Relaxed point defects in BiLaIn2S6 (Pmn21)

Each is one defect in a periodic cell, named by the atoms that it adds and removes. Nearby atoms may have rearranged, and its site needn't be the most stable one. Unless it was free, the lattice is the bulk crystal's, which may come from another functional.

La in place of one S atom (Bi6In12La7S35, charge +1), loosely relaxed in r2SCAN+rVV10:
60
Lattice="-4.0458 8.5708 0 -8.0916 -8.5708 0 -4.0458 0 13.7628" pbc="T T T"
S -12.028 -0.111 0.027
S -8.218 -0.108 0.026
S -4.022 -0.147 0.101
S -10.131 -3.018 0.284
S -6.046 -2.899 0.34
S -6.055 5.643 0.377
In -10.073 1.595 0.975
In -6.107 1.651 1.017
In -1.99 1.624 1.057
S -8.048 -5.438 1.371
S -8.106 3.143 1.406
S -4.038 3.101 1.423
Bi -8.122 -2.049 1.794
Bi -3.993 6.568 1.825
Bi -4.033 -2.036 1.896
S -6.084 -0.045 2.906
S -10.163 -0.021 2.963
S -1.969 -0.028 2.963
S -10.133 -5.482 4.331
S -10.128 3.083 4.303
S -6.058 3.084 4.271
La -8.094 1.131 4.719
La -4.054 1.115 4.79
S -8.087 -2.226 4.94
La -12.145 1.19 4.851
S -4.009 -2.16 5.214
S -12.21 -2.11 5.2
In -10.161 -3.504 5.68
In -6.061 -3.582 5.752
In -6.056 4.908 5.831
S -10.175 0.135 6.815
S -6.028 0.072 6.823
S -10.11 -8.367 6.858
S -8.043 2.814 7.088
S -4.164 2.844 7.184
S -8.043 -5.551 7.446
In -8.099 -1.365 7.492
In -3.976 -1.51 7.821
In -12.246 -1.464 7.866
S -10.5 -3.288 8.154
S -5.726 -3.296 8.233
S -6.085 5.494 8.293
Bi -6.093 1.954 8.619
Bi -10.027 1.937 8.675
Bi -10.27 -6.669 8.828
La -8.146 -3.527 9.523
S -4.011 0.027 9.837
S -12.182 0.089 9.85
S -8.096 -0.494 10.144
S -11.938 -3.014 11.212
S -8.262 5.521 11.22
La -14.15 -1.204 11.726
La -5.997 -0.931 11.998
La -10.192 -0.847 11.993
S -10.065 -6.372 12.056
S -6.045 2.185 12.146
S -10.125 2.188 12.163
In -12.06 -4.971 12.638
In -8.089 -4.507 12.702
In -8.096 3.615 12.706

La in place of one S atom (Bi6In12La7S35, charge +3), loosely relaxed in r2SCAN+rVV10:
60
Lattice="-4.0458 8.5708 0 -8.0916 -8.5708 0 -4.0458 0 13.7628" pbc="T T T"
S -10.113 -2.957 0.27
S -6.077 -2.816 0.298
S -6.085 5.746 0.331
In -10.059 1.613 0.97
In -6.126 1.658 0.954
In -2 1.666 0.984
S -8.033 -5.419 1.274
S -4.072 3.144 1.28
S -8.102 3.141 1.462
Bi -8.159 -1.999 1.793
Bi -3.976 6.592 1.776
Bi -4.058 -1.833 1.89
S -10.133 -0.056 2.909
S -6.066 0.006 2.887
S -2.026 0.001 2.901
S -10.144 3.012 4.241
S -6.046 3.138 4.235
S -10.101 -5.506 4.255
La -8.064 1.149 4.725
La -4.068 1.157 4.776
La -12.141 1.099 4.853
S -8.053 -2.232 5.195
S -4.147 -2.22 5.286
S -12.074 -2.162 5.387
In -6.08 5.004 5.741
In -6.129 -3.764 5.818
In -10.051 -3.681 5.804
S -10.035 0.014 6.747
S -2.092 0.025 6.732
S -6.078 0.149 6.858
S -8.04 2.974 7.056
S -4.119 2.993 7.106
S -8.038 -5.703 7.245
In -8.022 -1.516 7.73
In -4.11 -1.631 7.855
In -12.125 -1.688 8.001
S -6.154 -3.162 8.35
S -9.982 -3.144 8.337
S -6.114 5.436 8.271
Bi -10.414 -6.804 8.515
Bi -9.82 1.771 8.512
Bi -6.078 2.083 8.616
S -8.09 -0.101 9.847
S -4.063 0.04 9.765
S -12.145 0.108 9.793
La -8.111 -5.155 10.036
S -12.06 -2.966 11.163
S -8.191 5.592 11.187
La -14.162 -1.096 11.731
La -10.188 -0.909 11.806
S -10.019 -6.294 11.941
La -6.025 -0.945 11.861
S -6.041 2.199 12.046
S -10.204 2.269 11.962
In -12.07 -4.94 12.555
In -8.111 3.611 12.563
In -8.117 -4.182 12.978
S -16.135 -0.078 13.736
S -8.121 -0.079 13.719
S -12.184 -0.077 13.757

La in place of one S atom (Bi6In12La7S35, charge +5), loosely relaxed in r2SCAN+rVV10:
60
Lattice="-4.0458 8.5708 0 -8.0916 -8.5708 0 -4.0458 0 13.7628" pbc="T T T"
S -8.284 -0.045 0.03
S -4.18 0.158 0.039
S -5.932 -2.817 0.157
S -10.071 -3.065 0.324
In -2.048 1.947 1.136
In -10.146 1.396 1.224
S -7.9 -5.402 1.265
S -4.167 3.375 1.303
In -5.977 1.655 1.425
Bi -8.041 -2.078 1.69
Bi -3.923 6.638 1.747
Bi -4.039 -1.797 1.779
S -8.144 2.906 1.858
S -1.998 0.057 2.81
S -10.239 -0.316 3.05
S -6.081 -0.16 3.067
S -10.1 -5.597 4.244
S -10.232 2.917 4.315
S -6.009 3.015 4.323
La -8.087 1.121 4.829
La -12.184 1.025 4.933
La -4.052 1.056 4.918
S -8.033 -2.241 5.038
S -4.043 -2.17 5.218
S -12.165 -2.172 5.264
In -10.112 -3.602 5.542
In -6.011 -3.679 5.634
In -6.085 4.939 5.76
S -10.067 0 6.806
S -10.128 -8.497 6.862
S -6.122 0.187 6.973
S -8.113 2.975 7.107
S -4.071 2.967 7.179
In -8.032 -1.484 7.541
S -7.932 -5.61 7.617
In -12.131 -1.709 7.941
In -4.051 -1.528 7.869
S -10.026 -3.217 8.053
S -6.052 -3.105 8.107
S -6.122 5.428 8.279
Bi -9.946 1.762 8.646
Bi -6.063 2.271 8.609
Bi -10.247 -6.761 8.761
S -12.215 0.005 9.771
S -4.014 0.072 9.845
La -8.042 -3.975 9.996
S -8.161 -1.016 10.096
S -11.883 -2.957 11.106
S -8.396 5.613 11.108
La -14.188 -1.371 11.635
S -9.738 -5.881 11.779
S -10.375 2.542 11.816
La -10.32 -0.654 11.921
La -5.998 -0.656 11.897
S -6.045 2.33 12.2
In -11.961 -4.888 12.553
In -8.224 3.683 12.551
In -12.135 3.746 13.349
S -15.995 -0.086 13.679
S -10.527 5.69 13.69

La in place of one S atom (Bi6In12La7S35, charge -1), loosely relaxed in r2SCAN+rVV10:
60
Lattice="-4.0458 8.5708 0 -8.0916 -8.5708 0 -4.0458 0 13.7628" pbc="T T T"
S -5.758 -2.705 0.031
S -2.388 -2.216 0.048
S -9.963 -2.92 0.253
In -10.09 1.434 0.883
S -8.051 -5.565 1.345
S -4.343 3.934 1.27
In -2.353 1.701 1.423
S -8.257 3.09 1.508
Bi -7.944 -1.954 1.558
In -6.019 1.87 1.638
Bi -4.095 6.622 1.565
Bi -4.045 -1.742 2.082
S -9.979 -0.092 2.884
S -1.977 -0.255 3.284
S -6.179 -0.203 3.413
S -10.17 -5.608 4.214
S -6.01 3.023 4.326
S -10.083 3.131 4.297
La -12.075 1.122 4.766
La -8.105 1.141 4.944
La -4.053 0.979 5.002
S -11.994 -2.21 5.133
S -8.114 -2.215 5.285
S -4.1 -2.124 5.37
In -6.031 5.087 5.576
In -10.054 -3.757 5.784
In -6.111 -3.666 5.914
S -9.966 -8.375 6.859
S -10.119 0.203 6.88
S -8.052 -5.566 7.138
S -6.14 0.323 7.056
S -3.919 2.971 7.169
S -8.163 3.046 7.307
In -12.105 -1.491 7.7
In -8.107 -1.407 7.812
In -3.985 -1.529 7.879
S -5.992 5.464 8.085
S -10.106 -3.033 8.269
S -6.089 -2.917 8.356
Bi -10.024 -6.52 8.71
Bi -6.014 2.409 8.726
Bi -10.128 1.982 8.843
S -12.087 -0.046 9.794
S -3.836 0.13 9.756
S -8.356 -0.04 9.991
S -12.549 -3.703 10.94
S -7.866 -3.401 10.904
La -10.326 -2.141 11.024
S -7.88 5.463 10.968
La -5.899 -1.285 11.211
La -14.033 -1.118 11.757
S -6.376 1.924 11.95
S -10.1 2.345 11.999
S -9.993 -6.381 12.073
In -12.311 -5.437 12.641
In -8.125 3.737 12.602
In -12.08 3.796 12.905
La -8.611 0.178 13.261
S -11.796 -0.176 13.468
S -7.964 8.47 13.457

La in place of one S atom (Bi6In12La7S35, charge +2, atomic moments summing to 0.7 μB), loosely relaxed in r2SCAN+rVV10:
60
Lattice="-4.0458 8.5708 0 -8.0916 -8.5708 0 -4.0458 0 13.7628" pbc="T T T"
S -8.147 -0.004 0.024
S -10.101 -2.896 0.244
S -6.097 -2.765 0.249
S -6.072 5.758 0.334
In -10.082 1.686 0.967
In -1.986 1.679 0.982
In -6.126 1.753 0.977
S -8.055 -5.359 1.294
S -4.037 3.184 1.323
S -8.123 3.219 1.453
Bi -8.155 -1.964 1.782
Bi -3.977 6.627 1.824
Bi -4.051 -1.814 1.879
S -10.145 -0.041 2.881
S -6.047 0.027 2.853
S -2.027 -0.011 2.898
S -10.052 -5.594 4.342
S -10.152 2.907 4.254
S -6.079 3.074 4.26
La -8.063 1.045 4.737
La -4.074 1.129 4.8
La -12.129 0.966 4.921
S -12.085 -2.22 5.101
S -8.036 -2.291 5.161
S -4.171 -2.249 5.198
In -6.062 5.036 5.665
In -6.114 -3.83 5.794
In -10.11 -3.652 5.756
S -2.134 -0.039 6.749
S -10 -0.12 6.757
S -6.08 0.117 6.875
S -8.081 2.894 6.986
S -4.141 2.99 7.103
S -7.96 -5.814 7.239
In -8.006 -1.599 7.743
In -4.135 -1.627 7.819
S -6.257 5.313 8.191
S -9.854 -3.334 8.311
S -6.118 -3.214 8.319
In -12.126 -1.843 8.291
Bi -10.428 -6.831 8.503
Bi -9.833 1.687 8.472
Bi -6.121 2.135 8.584
S -4.063 0.047 9.758
S -8.066 -0.197 9.869
La -8.09 -5.198 10.027
S -12.168 0.317 9.966
S -12.079 -2.85 11.113
S -8.149 5.647 11.193
La -14.173 -0.956 11.766
La -10.186 -0.787 11.825
La -6.017 -0.93 11.861
S -10.072 -6.203 11.967
S -10.144 2.325 12.026
S -6.034 2.265 12.045
In -12.099 -4.82 12.569
In -8.071 3.69 12.606
In -8.113 -4.124 12.946
S -16.156 -0.022 13.748
S -8.088 -0.041 13.723

La in place of one S atom (Bi6In12La7S35, charge +4, atomic moments summing to 0.6 μB), loosely relaxed in r2SCAN+rVV10:
60
Lattice="-4.0458 8.5708 0 -8.0916 -8.5708 0 -4.0458 0 13.7628" pbc="T T T"
S -8.28 -0.009 0.037
S -4.16 0.133 0.05
S -5.953 -2.8 0.179
S -6.226 5.768 0.183
S -10.103 -3.03 0.286
In -2.003 1.875 1.104
S -7.922 -5.37 1.248
In -10.122 1.465 1.246
S -4.104 3.334 1.296
In -6 1.716 1.407
Bi -8.103 -2.036 1.699
S -8.126 3.03 1.699
Bi -4.017 6.596 1.712
Bi -4.038 -1.802 1.818
S -2.001 0.056 2.857
S -6.085 -0.114 3.044
S -10.18 -0.229 3.069
S -10.092 -5.596 4.26
S -10.212 2.931 4.298
S -6.024 3.024 4.294
La -8.089 1.109 4.827
La -12.166 1.022 4.939
La -4.054 1.065 4.918
S -8.031 -2.241 5.05
S -4.059 -2.178 5.225
S -12.169 -2.174 5.263
In -10.113 -3.596 5.54
In -6.024 -3.696 5.659
In -6.091 4.928 5.756
S -10.06 -0.016 6.812
S -2.05 0.047 6.844
S -6.128 0.172 6.969
S -8.117 2.967 7.113
S -4.085 2.961 7.183
S -7.946 -5.66 7.571
In -8.035 -1.5 7.565
In -12.148 -1.722 7.93
In -4.061 -1.547 7.873
S -10.046 -3.228 8.054
S -6.067 -3.127 8.132
S -6.133 5.407 8.274
Bi -6.07 2.25 8.609
Bi -9.959 1.757 8.66
Bi -10.262 -6.792 8.771
S -12.202 -0.002 9.752
S -4.041 0.052 9.841
La -8.1 -4.04 10.002
S -8.15 -1.037 10.115
S -11.902 -2.94 11.131
S -8.359 5.626 11.151
S -9.838 -6.06 11.733
La -14.182 -1.275 11.677
S -10.324 2.491 11.775
La -10.305 -0.659 11.94
La -5.992 -0.708 11.956
S -6.043 2.303 12.162
In -11.951 -4.925 12.515
In -8.204 3.652 12.538
In -12.15 3.914 13.169
S -16.004 -0.035 13.728

Bi in place of one S atom (Bi7In12La6S35, charge -1), loosely relaxed in r2SCAN+rVV10:
60
Lattice="-4.0458 8.5708 0 -8.0916 -8.5708 0 -4.0458 0 13.7628" pbc="T T T"
S -6.056 -3.036 0.244
S -10.134 -3.015 0.254
S -6.071 5.529 0.265
In -10.128 1.507 0.942
In -6.05 1.491 0.915
In -2.019 1.451 0.965
S -8.114 -5.552 1.385
S -8.083 3.015 1.376
S -4.022 3.007 1.369
Bi -4.045 -2.109 1.745
Bi -8.096 -2.019 1.7
Bi -4.051 6.486 1.767
S -10.134 -0.08 2.861
S -6.059 -0.056 2.869
S -2.019 -0.135 2.92
S -10.167 -5.576 4.289
S -10.111 3.044 4.258
S -6.019 3.152 4.268
La -12.14 1.14 4.83
La -4.052 1.103 4.814
La -8.072 1.245 4.81
Bi -8.104 -2.01 4.959
S -12.183 -2.115 5.227
S -3.997 -2.131 5.238
In -10.226 -3.674 5.832
In -5.976 -3.658 5.844
In -6.061 5.001 5.82
S -10.121 -8.333 6.878
S -6.021 0.249 6.859
S -10.163 0.254 6.86
S -4.039 3.027 7.14
S -8.114 -5.521 7.185
S -8.092 3.032 7.185
In -12.141 -1.45 7.843
In -8.099 -1.572 7.874
In -4.045 -1.465 7.856
S -6.066 5.576 8.287
S -10.197 -3.022 8.354
S -6.004 -3.022 8.359
Bi -10.125 -6.444 8.662
Bi -10.154 2.086 8.667
Bi -6.052 2.072 8.668
S -12.146 0.113 9.828
S -8.091 0.064 9.804
S -4.052 0.105 9.841
S -8.092 -3.164 11.125
S -8.072 5.44 11.148
S -12.171 -3.132 11.155
La -10.123 -1.191 11.652
La -6.074 -1.203 11.656
La -14.165 -1.147 11.691
S -10.134 -6.431 12.111
S -10.085 2.133 12.094
S -6.065 2.103 12.103
In -12.161 -4.977 12.693
In -12.13 3.575 12.679
In -8.061 3.589 12.678
S -12.13 -0.154 13.608
S -8.085 -0.247 13.693
S -8.118 8.335 13.706

Bi in place of one In atom (Bi7In11La6S36, charge +2), loosely relaxed in r2SCAN+rVV10:
60
Lattice="-4.0458 8.5708 0 -8.0916 -8.5708 0 -4.0458 0 13.7628" pbc="T T T"
S -12.042 -0.181 0.027
S -8.182 -0.176 0.031
S -4.064 -0.117 0.014
S -6.122 5.618 0.244
S -10.118 -3.036 0.292
S -6.017 -2.973 0.252
In -10.136 1.469 1.018
In -6.029 1.531 1.02
In -2.032 1.603 1.042
S -8.055 -5.5 1.376
S -8.094 3.025 1.442
S -4.068 3.119 1.393
Bi -8.122 -2.079 1.794
Bi -4.041 -1.973 1.832
Bi -4.025 6.483 1.806
S -6.077 -0.094 2.934
S -2.016 -0.076 2.919
S -10.117 -0.165 2.958
S -10.117 3.012 4.225
S -10.109 -5.551 4.278
S -6.064 3.061 4.269
La -8.085 1.105 4.824
La -12.124 1.071 4.861
La -4.052 1.093 4.85
S -8.074 -2.202 5.057
S -12.166 -2.127 5.181
S -4.039 -2.124 5.176
In -10.155 -3.589 5.651
In -6.017 -3.638 5.661
In -6.086 4.972 5.736
S -10.119 -8.429 6.857
S -10.055 0.149 6.885
S -6.108 0.154 6.901
S -8.083 2.989 7.103
S -8.081 -5.613 7.159
S -4.06 2.967 7.161
In -8.093 -1.617 7.601
In -12.123 -1.561 7.874
In -4.067 -1.547 7.862
S -10.112 -3.124 8.113
S -6.076 -3.122 8.123
S -6.078 5.488 8.222
Bi -10.153 2.136 8.568
Bi -6.027 2.154 8.587
Bi -10.118 -6.613 8.696
S -12.178 0.067 9.81
S -4.01 0.076 9.81
S -8.097 -0.526 9.943
S -8.087 -2.419 10.802
S -12.074 -3.098 11.143
S -8.17 5.483 11.138
La -14.163 -1.216 11.681
La -10.263 -0.959 11.866
La -5.934 -0.935 11.873
S -10.102 -6.443 12.115
S -10.118 2.15 12.134
S -6.066 2.149 12.146
In -12.126 -4.956 12.674
In -8.075 3.647 12.689
Bi -12.167 3.813 12.742

Bi in place of one In atom (Bi7In11La6S36, charge +1, atomic moments summing to 0.7 μB), relaxed in r2SCAN+rVV10:
60
Lattice="-4.0458 8.5708 0 -8.0916 -8.5708 0 -4.0458 0 13.7628" pbc="T T T"
S -6.124 5.573 0.249
S -10.108 -3.03 0.291
S -6.014 -3.01 0.267
In -10.13 1.418 0.973
In -6.034 1.457 0.99
In -2.018 1.519 0.975
S -8.06 -5.553 1.372
S -4.051 3.049 1.374
S -8.093 2.885 1.646
Bi -8.107 -2.091 1.793
Bi -4.04 -1.993 1.826
Bi -4.024 6.477 1.783
S -10.137 -0.185 2.927
S -6.047 -0.123 2.949
S -2.024 -0.081 2.918
S -10.127 3.092 4.25
S -10.11 -5.47 4.255
S -6.056 3.111 4.266
La -12.142 1.136 4.83
La -8.087 1.152 4.793
La -4.037 1.153 4.835
S -12.157 -2.115 5.2
S -8.091 -2.121 5.17
S -4.042 -2.12 5.204
In -10.124 -3.563 5.72
In -6.072 -3.578 5.736
In -6.079 4.984 5.785
S -10.116 -8.361 6.844
S -10.104 0.208 6.834
S -6.079 0.209 6.839
S -8.088 -5.562 7.137
S -8.092 3.019 7.119
S -4.062 3.014 7.152
In -12.143 -1.499 7.845
In -8.101 -1.489 7.818
In -4.055 -1.487 7.848
S -10.121 -3.039 8.189
S -6.078 -3.031 8.2
S -6.082 5.546 8.249
Bi -10.123 -6.49 8.632
Bi -10.121 2.097 8.606
Bi -6.083 2.09 8.624
S -12.147 0.081 9.807
S -8.104 0.071 9.813
S -4.034 0.09 9.819
S -8.097 -3.033 10.939
S -12.108 -3.137 11.136
S -8.123 5.445 11.135
La -14.158 -1.203 11.675
La -10.133 -1.119 11.68
La -6.063 -1.101 11.68
S -10.093 -6.46 12.139
S -10.117 2.13 12.133
S -6.056 2.113 12.115
In -12.136 -4.989 12.671
In -8.061 3.593 12.669
Bi -12.131 3.79 12.834
S -12.136 -0.234 13.734
S -8.102 -0.19 13.718
S -8.09 8.331 13.717

In in place of one S atom (Bi6In13La6S35, charge +1), loosely relaxed in r2SCAN+rVV10:
60
Lattice="-4.0458 8.5708 0 -8.0916 -8.5708 0 -4.0458 0 13.7628" pbc="T T T"
S -6.215 -2.991 0.081
S -10.078 -3.055 0.209
S -5.866 5.607 0.151
In -4.446 -1.148 0.737
In -10.142 1.457 0.883
In -6.143 1.488 0.902
In -1.923 1.579 1.031
S -8.069 3.113 1.333
S -8.017 -5.512 1.412
S -4.078 2.894 1.431
Bi -8.042 -2.099 1.714
Bi -3.896 6.545 1.741
Bi -7.136 5.545 2.492
S -6.112 -0.081 2.868
S -2.002 -0.129 2.866
S -10.114 -0.032 2.908
S -10.135 -5.404 4.232
S -10.088 3.175 4.241
S -6.108 3.091 4.341
La -4.044 1.161 4.74
La -12.141 1.219 4.779
La -8.124 1.152 4.81
S -12.162 -2.088 5.223
S -8.119 -2.076 5.207
S -4.038 -2.096 5.223
In -10.131 -3.548 5.783
In -6.1 -3.528 5.76
In -6.044 4.977 5.878
S -10.146 -8.293 6.8
S -10.142 0.282 6.834
S -6.069 0.267 6.822
S -8.113 -5.49 7.116
S -8.105 3.057 7.139
S -4.081 3.06 7.085
In -12.161 -1.415 7.803
In -8.108 -1.422 7.821
In -4.07 -1.42 7.838
S -6.09 -2.966 8.226
S -10.135 -2.948 8.255
S -6.098 5.637 8.287
Bi -10.137 -6.427 8.599
Bi -6.086 2.142 8.618
Bi -10.131 2.158 8.624
S -8.121 0.139 9.806
S -12.204 0.159 9.77
S -4.062 0.153 9.804
S -12.242 -3.187 10.986
S -8.137 5.443 11.079
S -8.074 -3.01 11.184
La -10.251 -1.195 11.52
La -14.194 -1.189 11.599
La -6.042 -1.069 11.612
S -10.11 -6.388 12.087
S -10.089 2.126 12.123
S -6.118 2.086 12.233
In -12.127 3.616 12.596
In -12.133 -4.905 12.683
In -8.102 3.678 12.755
S -12.198 -0.187 13.683
S -8.039 8.385 13.662

In in place of one S atom (Bi6In13La6S35, charge +3), loosely relaxed in r2SCAN+rVV10:
60
Lattice="-4.0458 8.5708 0 -8.0916 -8.5708 0 -4.0458 0 13.7628" pbc="T T T"
S -10.091 -3.127 0.317
S -6.289 5.74 0.426
S -5.767 -2.881 0.576
In -3.949 -0.917 0.669
In -10.219 1.221 0.783
In -5.942 1.243 0.78
S -8.073 2.675 1.231
S -7.833 -5.449 1.33
In -2.005 2.121 1.333
S -4.293 3.143 1.321
Bi -4.011 6.485 1.712
Bi -7.988 -2.099 1.829
S -2.196 0.052 2.717
Bi -8.112 4.748 2.738
S -10.137 -0.097 2.918
S -6.108 -0.094 2.94
S -10.135 -5.392 4.161
S -6.169 3.347 4.183
S -10.018 3.379 4.157
La -12.154 1.187 4.723
La -4.107 1.183 4.733
La -8.101 1.151 4.769
S -12.173 -2.03 5.193
S -8.078 -2.049 5.196
S -4.062 -2.059 5.271
In -10.121 -3.488 5.706
In -6.042 5.073 5.922
In -6.131 -3.513 5.955
S -10.129 -8.237 6.723
S -10.119 0.321 6.776
S -6.094 0.333 6.815
S -8.04 -5.468 7
S -4.104 3.121 7.026
S -8.112 3.112 7.095
In -12.116 -1.39 7.787
In -8.126 -1.359 7.826
In -4.059 -1.37 7.855
S -10.112 -2.94 8.198
S -6.07 5.707 8.34
S -6.098 -2.855 8.367
Bi -10.128 -6.389 8.537
Bi -10.125 2.149 8.623
Bi -6.094 2.218 8.597
S -12.152 0.16 9.752
S -8.115 0.195 9.816
S -3.997 0.225 9.785
S -12.085 -3.24 11.086
S -8.121 5.375 11.055
S -8.086 -3.027 11.188
La -10.178 -1.192 11.545
La -5.978 -1.149 11.517
La -14.144 -1.307 11.612
S -10.059 -6.475 12.038
S -10.109 2.102 12.036
S -6.115 1.975 12.402
In -12.13 -5.104 12.594
In -12.121 3.585 12.588
In -8.077 3.558 12.606
S -8.031 8.254 13.593
S -12.099 -0.351 13.658

In in place of one S atom (Bi6In13La6S35, charge +5), loosely relaxed in r2SCAN+rVV10:
60
Lattice="-4.0458 8.5708 0 -8.0916 -8.5708 0 -4.0458 0 13.7628" pbc="T T T"
S -10.091 -3.168 0.351
S -5.696 -2.564 0.383
S -6.324 5.872 0.435
In -10.243 1.156 0.752
In -6.201 1.502 0.844
S -8.265 2.831 1.081
S -7.718 -5.369 1.231
S -4.384 3.263 1.283
In -2.005 2.462 1.442
In -3.913 -1.13 1.463
Bi -8.035 -2.103 1.723
Bi -4.007 6.502 1.714
S -2.147 0.222 2.674
S -5.89 -0.015 2.782
S -10.075 -0.082 2.939
Bi -8.136 4.595 2.987
S -10.07 -5.367 4.142
S -10.028 3.299 4.205
S -6.198 3.323 4.175
La -12.142 1.126 4.777
La -4.016 1.245 4.819
La -8.082 1.072 4.861
S -4.057 -2.092 5.238
S -12.177 -2.047 5.185
S -8.034 -2.038 5.189
In -10.097 -3.447 5.678
In -6.143 -3.549 5.986
In -6.027 5.054 5.958
S -10.131 -8.258 6.723
S -10.104 0.294 6.791
S -6.044 0.309 6.809
S -8.014 -5.481 6.987
S -4.118 3.164 7.028
S -8.096 3.081 7.072
In -12.117 -1.429 7.793
In -8.105 -1.401 7.861
In -4.057 -1.364 7.86
S -10.104 -2.967 8.186
S -6.063 -2.877 8.375
S -6.09 5.707 8.361
Bi -10.116 -6.426 8.549
Bi -10.102 2.15 8.595
Bi -6.088 2.189 8.594
S -12.173 0.166 9.718
S -8.1 0.167 9.83
S -4.012 0.238 9.784
S -12.142 -3.296 11.057
S -8.046 -3.082 11.058
S -8.143 5.35 11.059
La -10.211 -1.294 11.437
La -5.985 -1.174 11.532
La -14.164 -1.313 11.563
S -10.084 -6.541 11.885
S -10.087 1.959 12.105
In -12.168 3.501 12.353
In -12.133 -5.207 12.495
S -6.149 1.918 12.516
In -8.085 3.506 12.551
S -12.179 -0.299 13.623
S -8.015 8.248 13.575

In in place of one S atom (Bi6In13La6S35, charge -1), loosely relaxed in r2SCAN+rVV10:
60
Lattice="-4.0458 8.5708 0 -8.0916 -8.5708 0 -4.0458 0 13.7628" pbc="T T T"
S -5.857 5.547 0.115
S -10.184 -3.047 0.169
S -6.346 -2.834 0.179
In -3.516 -1.09 0.742
In -5.788 0.989 0.745
In -1.941 1.443 0.811
In -10.124 1.577 0.929
S -8.106 -5.528 1.343
S -4.011 2.84 1.312
S -8.087 3.111 1.303
Bi -8.321 -1.986 1.735
Bi -4.059 6.509 1.714
Bi -4.964 -2.967 2.422
S -1.933 -0.056 2.948
S -10.128 0.02 2.95
S -6.121 -0.215 3.059
S -10.109 -5.39 4.221
S -6.087 3.166 4.19
S -10.098 3.106 4.346
La -4.044 1.189 4.701
La -8.077 1.148 4.806
La -12.136 1.19 4.797
S -12.121 -2.102 5.221
S -8.076 -2.115 5.265
S -4.047 -2.132 5.277
In -10.105 -3.581 5.812
In -6.037 4.973 5.791
In -6.103 -3.612 5.916
S -10.114 -8.286 6.791
S -10.09 0.242 6.809
S -6.044 0.272 6.826
S -8.071 -5.496 7.129
S -8.069 3.077 7.124
S -4.051 3.058 7.072
In -12.111 -1.424 7.794
In -8.113 -1.41 7.84
In -4.031 -1.434 7.836
S -6.04 5.621 8.242
S -10.109 -2.976 8.273
S -6.082 -2.924 8.344
Bi -10.122 -6.419 8.608
Bi -6.063 2.163 8.625
Bi -10.095 2.114 8.654
S -12.142 0.193 9.736
S -8.072 0.183 9.805
S -3.992 0.197 9.751
S -8.013 5.491 11.011
S -12.061 -2.96 11.102
S -8.144 -2.813 11.379
La -14.148 -1.13 11.589
La -5.917 -1.077 11.595
La -10.186 -0.837 11.747
S -10.126 2.329 11.768
S -10.116 -6.287 12
S -6.043 2.236 11.975
In -12.131 -4.837 12.647
In -12.096 3.65 12.609
In -8.117 3.684 12.671
S -16.07 -0.164 13.675
S -12.418 -0.11 13.69

In in place of one S atom (Bi6In13La6S35, charge -3), relaxed in r2SCAN+rVV10:
60
Lattice="-4.0458 8.5708 0 -8.0916 -8.5708 0 -4.0458 0 13.7628" pbc="T T T"
S -6.078 -3.137 0.226
S -6.066 5.438 0.192
S -10.089 -3.089 0.329
In -6.07 1.287 0.804
In -2.036 1.294 0.908
In -10.095 1.366 0.931
S -4.053 2.832 1.393
S -8.051 2.866 1.403
S -8.117 -5.75 1.455
Bi -4.049 -2.221 1.672
Bi -4.053 6.38 1.753
Bi -8.08 -2.039 1.919
S -10.064 -0.22 2.876
S -2.039 -0.235 2.891
S -6.105 -0.113 2.892
S -10.073 2.987 4.128
S -10.169 -5.565 4.164
S -6.071 3.255 4.288
La -12.162 1.219 4.734
La -4.038 1.213 4.746
La -8.086 1.266 4.858
In -8.082 -2.134 5.009
S -12.183 -2.024 5.231
S -4.044 -2.01 5.275
In -6.086 5.167 5.775
In -10.193 -3.693 5.892
In -6.003 -3.745 5.894
S -10.264 0.398 6.804
S -10.125 -8.209 6.851
S -5.942 0.489 6.854
S -3.928 3.217 7.143
S -8.121 -5.355 7.234
S -8.199 3.156 7.209
In -12.129 -1.351 7.802
In -8.069 -1.407 7.753
In -4.058 -1.331 7.83
S -6.075 5.688 8.263
Bi -10.085 -6.37 8.701
S -10.165 -2.658 8.668
S -6.005 -2.66 8.682
Bi -10.192 2.121 8.715
Bi -6.042 2.239 8.709
S -12.208 0.17 9.845
S -8.068 0.24 9.762
S -4.024 0.233 9.852
S -12.246 -3.277 11.129
S -8.092 -3.341 11.075
S -7.979 5.329 11.135
La -6.062 -1.35 11.444
La -10.146 -1.364 11.482
La -14.146 -1.192 11.706
S -10.074 2.108 12.066
S -6.048 2.061 12.136
S -10.165 -6.485 12.167
In -12.143 3.503 12.743
In -8.054 3.531 12.731
In -12.164 -4.994 12.817
S -12.088 -0.254 13.511
S -8.088 -0.391 13.594
S -8.144 8.196 13.66
